Relaxed structures from a DFT study of the aqueous cleavage of the Si-O bond of Si(OSiH3)3-OH (a cluster model of SiO2) by NH2OH (by its O); 3 further explicit waters

They can include metastable forms and fragments. Learned potentials proposed many of the starting structures.

The reactants' complex (19 H, 1 N, 8 O and 4 Si atoms, singlet), relaxed in B3LYP-D4 in a continuum of water:
32
pbc="F F F"
Si 0.775 -3.132 1.751
O 0.341 -1.674 1.095
Si 0.499 -0.924 -0.378
O 1.132 -2.055 -1.386
Si 0.691 -3.096 -2.585
O -1.033 -0.656 -0.9
Si -2.211 0.453 -1.18
O 1.375 0.387 -0.277
O 1.685 1.794 1.755
N 0.42 2.329 2.03
O -0.3 3.82 -0.196
O 1.13 2.379 -1.99
O -1.12 0.1 2.711
H 0.201 -4.243 0.954
H 0.235 -3.165 3.129
H 2.251 -3.261 1.781
H 1.845 -3.983 -2.859
H 0.339 -2.342 -3.813
H -0.474 -3.909 -2.161
H -2.37 1.35 -0.01
H -1.88 1.266 -2.376
H -3.477 -0.279 -1.418
H 0.065 2.894 1.209
H 1.557 1.179 0.906
H -0.256 1.561 2.281
H 0.517 2.956 2.839
H -1.243 3.762 -0.412
H 0.166 3.331 -0.927
H 0.616 2.071 -2.752
H 1.232 1.576 -1.397
H -2.034 0.109 2.388
H -0.673 -0.6 2.188

The products' complex (19 H, 1 N, 8 O and 4 Si atoms, singlet), relaxed in B3LYP-D4 in a continuum of water:
32
pbc="F F F"
Si -0.348 2.817 -1.543
O 0.295 1.569 -0.661
Si 0.531 1.049 0.856
O 0.675 -0.556 0.809
Si 1.239 -1.913 1.564
O 1.826 1.738 1.521
Si 3.148 2.714 1.364
O -2.51 -0.701 -0.792
O -0.718 1.513 1.837
N -2.004 0.977 1.465
O -1.838 -3.303 -0.069
O -0.401 -0.683 -2.519
O 0.081 -3.339 -2.043
H -1.804 2.603 -1.701
H -0.1 4.097 -0.838
H 0.318 2.818 -2.863
H 0.18 -2.459 2.441
H 2.43 -1.563 2.374
H 1.606 -2.9 0.527
H 3.108 3.389 0.046
H 3.12 3.716 2.453
H 4.368 1.881 1.471
H -2.359 -1.619 -0.469
H -2.312 0.455 2.291
H -2.296 -0.117 -0.023
H -2.614 1.798 1.41
H -2.503 -3.98 -0.262
H -1.144 -3.415 -0.766
H 0.257 -0.136 -2.06
H -1.194 -0.633 -1.923
H 0.957 -3.441 -1.642
H 0.006 -2.374 -2.255

An intermediate (19 H, 1 N, 8 O and 4 Si atoms, singlet), relaxed in B3LYP-D4 in a continuum of water:
32
pbc="F F F"
Si -0.645 1.635 -1.584
O -0.024 0.673 -0.402
Si -0.657 -0.635 0.413
O -0.312 -2.116 -0.291
Si -1.143 -3.008 -1.401
O -2.207 -0.522 -0.339
Si -3.759 -0.328 0.117
O -1.311 -0.461 1.939
O 0.989 -0.8 1.323
N 2.06 -1.24 0.55
O 1.673 1.546 2.594
O 3.275 0.745 -0.953
O 2.673 2.977 0.494
H -1.854 2.365 -1.127
H -0.973 0.863 -2.807
H 0.405 2.629 -1.917
H -1.342 -2.265 -2.668
H -0.311 -4.205 -1.678
H -2.456 -3.456 -0.878
H -4.227 -1.436 0.992
H -3.975 0.954 0.838
H -4.6 -0.319 -1.108
H -0.695 -0.545 2.681
H 1.415 0.695 2.163
H 1.73 -2.011 -0.057
H 2.794 -1.6 1.173
H 2.26 2.529 1.275
H 0.849 1.898 2.964
H 2.888 0.824 -1.838
H 2.47 -0.467 -0.05
H 1.954 3.479 0.08
H 3.056 1.599 -0.497

An intermediate (19 H, 1 N, 8 O and 4 Si atoms, singlet), relaxed in B3LYP-D4 in a continuum of water:
32
pbc="F F F"
Si 1.236 1.313 -2.026
O 0.01 0.679 -1.124
Si -0.168 0.473 0.511
O 0.453 -0.948 1.137
Si 1.85 -1.158 2.012
O 1.221 1.394 0.932
Si 1.553 2.792 1.709
O -1.758 -0.472 0.137
O -1.101 1.51 1.49
N -2.512 1.355 1.635
O -0.183 -3.25 -0.336
O -2.443 -0.801 -2.359
O -0.395 -2.474 -2.944
H 0.854 1.125 -3.447
H 1.415 2.762 -1.766
H 2.514 0.605 -1.773
H 1.85 -2.587 2.409
H 1.859 -0.32 3.232
H 3.057 -0.892 1.198
H 3.009 3.047 1.569
H 0.819 3.943 1.123
H 1.231 2.715 3.158
H -0.01 -2.452 0.213
H -2.68 1.278 2.642
H -2.473 0.045 0.639
H -2.922 2.244 1.333
H 0.546 -3.856 -0.133
H -0.225 -2.772 -2.014
H -3.26 -1.317 -2.442
H -2.039 -0.57 -0.831
H 0.409 -2.006 -3.214
H -1.718 -1.407 -2.668
